Relaxed surfaces of K3In3Bi2 (Cmcm)

Miller indices refer to the conventional cell with roughly a = 11.8 Å, b = 9.9 Å, c = 10.7 Å. A slab's termination, or an adsorbate's site, needn't be the most stable one. Unless it was free, the lattice is the bulk crystal's, which may come from another functional.

A (110) slab (8 Bi, 12 In and 12 K atoms), relaxed in r2SCAN:
32
Lattice="7.6236 0 0 0 10.9124 0 0 0 29.9623" pbc="T T F"
Bi 3.815 8.184 7.852
K 1.63 2.728 8.636
In 1.568 6.412 8.566
In 1.568 9.956 8.566
K 5.806 5.689 9.611
K 5.806 10.68 9.611
Bi 0.503 8.184 10.775
In 3.491 8.184 10.87
In 4.038 2.728 11.331
Bi 7.071 2.728 11.582
K 1.793 5.542 12.912
K 1.793 10.827 12.912
In 5.878 0.855 13.617
In 5.878 4.601 13.617
K 5.829 8.184 13.725
Bi 3.653 2.728 14.34
Bi 2.552 8.184 15.622
K 0.376 2.728 16.237
In 0.327 6.311 16.346
In 0.327 10.058 16.346
K 4.413 0.086 17.05
K 4.413 5.371 17.05
Bi 6.758 8.184 18.381
In 2.167 8.184 18.632
In 2.714 2.728 19.092
Bi 5.702 2.728 19.187
K 0.399 0.232 20.351
K 0.399 5.224 20.351
K 4.575 8.184 21.326
In 4.637 0.956 21.397
In 4.637 4.5 21.397
Bi 2.39 2.728 22.111
